Relaxed structures from a DFT study of SiBr4 adsorbed on hydroxylated monoclinic ZrO2(-111), with 4.5 bridging OH per nm²

They can include metastable forms and reference structures, such as a clean host or a free molecule. Learned potentials proposed many of the starting structures, and made any amorphous part.

A slab (Br4H12O78SiZr36), relaxed in r2SCAN+rVV10 with the first 45 atoms held:
131
Lattice="11.9703 0 0 -4.9808 11.1149 0 0 0 31" pbc="T T F"
H 0.136 2.003 5.001
H 6.455 5.707 5.001
H 0.808 9.414 5
H 7.439 2.711 5.131
H 1.79 6.416 5.131
H -3.862 10.115 5.135
O -0.314 2.757 5.399
O 6.005 6.461 5.4
O 0.357 10.167 5.4
O 7.946 3.331 5.665
O 2.297 7.037 5.664
O -3.355 10.739 5.665
O 10.665 0.424 6.316
O 5.014 4.129 6.315
O -0.636 7.834 6.316
O 4.149 0.677 6.63
O 8.146 0.699 6.563
Zr 9.684 2.355 6.648
O -1.501 4.382 6.631
O 2.496 4.404 6.561
Zr 4.033 6.059 6.648
O -3.155 8.109 6.562
O 4.819 8.087 6.63
Zr -1.617 9.764 6.647
Zr 3.741 2.632 7.046
Zr -1.91 6.337 7.046
Zr 4.411 10.042 7.046
Zr 6.226 0.108 7.101
Zr 0.575 3.813 7.1
Zr 6.894 7.518 7.101
O 1.75 2.014 7.175
O 8.07 5.719 7.178
O 2.42 9.424 7.178
Zr 0.501 0.4 7.405
Zr 6.821 4.106 7.405
Zr 1.17 7.811 7.405
O 5.89 2.14 7.743
O 0.24 5.845 7.743
O 6.559 9.55 7.743
O -0.659 2.231 8.026
O 5.661 5.936 8.027
O 0.011 9.641 8.027
O 8.57 3.07 8.241
O 2.919 6.775 8.241
O -2.731 10.48 8.24
O 3.797 3.007 8.987
O -1.847 6.73 8.996
O 4.472 10.441 8.97
O 6.667 0.199 9.307
O 1.034 3.889 9.324
O 7.364 7.602 9.316
O 6.572 4.033 9.546
O 0.903 7.724 9.543
O 0.251 0.311 9.551
Zr 5.559 2.038 9.842
Zr 6.229 9.436 9.837
Zr -0.1 5.739 9.869
O -1.407 4.17 10.001
O 4.913 7.874 9.987
O 4.242 0.466 10.054
Zr -0.275 2.332 10.177
Zr 6.043 6.054 10.162
Zr 2.967 7.263 10.243
Zr 0.391 9.747 10.163
Zr 8.624 3.566 10.257
Zr -2.68 10.956 10.288
O 9.746 1.733 10.421
O 4.092 5.433 10.406
O -1.551 9.142 10.44
Zr 8.419 0.169 10.553
Zr 2.774 3.868 10.579
Zr -2.848 7.561 10.605
O 2.441 9.295 10.847
O 1.803 1.852 10.911
O 8.115 5.603 10.909
O 7.297 2.002 11.094
O 1.657 5.7 11.094
O -4 9.383 11.105
O 4.552 2.912 11.434
O 5.153 10.267 11.396
O -1.109 6.582 11.487
O -0.208 2.882 12.177
O 6.105 6.547 12.173
O 0.432 10.222 12.215
O 8.981 3.645 12.38
O 3.333 7.361 12.368
O -2.301 10.998 12.539
O 8.099 0.059 12.654
O 2.441 3.762 12.678
O -3.076 7.565 12.751
O 0.201 0.191 12.987
Zr 1.512 1.786 13.047
Zr 7.817 5.496 13.033
Zr 2.226 9.167 12.994
O 0.891 7.597 13.175
Zr 7.8 2.101 13.309
O 6.596 3.91 13.279
Zr 2.088 5.796 13.299
Zr -3.686 9.51 13.305
Zr 5.216 10.686 13.328
Zr 4.581 3.307 13.367
Zr -1.041 6.932 13.492
O 0.143 5.211 13.745
O 6.419 8.887 13.66
O 5.845 1.547 13.78
O 9.837 1.524 13.769
Zr -1.353 3.548 13.762
O 4.18 5.249 13.759
Zr 4.947 7.254 13.771
Zr -0.505 11.111 13.797
O 3.337 1.782 14.083
O -2.338 5.435 14.072
O 3.987 9.169 14.102
O -1.722 9.21 14.464
O 1.208 10.011 14.616
O 0.38 2.619 14.705
O 6.701 6.341 14.719
O 8.666 3.132 15.019
O 2.949 6.847 14.98
H 7.29 7.004 15.121
H 8.218 3.869 15.448
H 0.37 2.039 15.477
H 2.463 7.529 15.457
H 1.339 9.949 15.565
O -3.162 7.768 15.793
Br -4.012 10.707 15.873
Si -1.999 8.954 16.144
Br -0.183 7.407 16.3
H 8.526 7.365 16.626
Br -0.711 11.031 16.631
Br -2.461 8.848 18.433
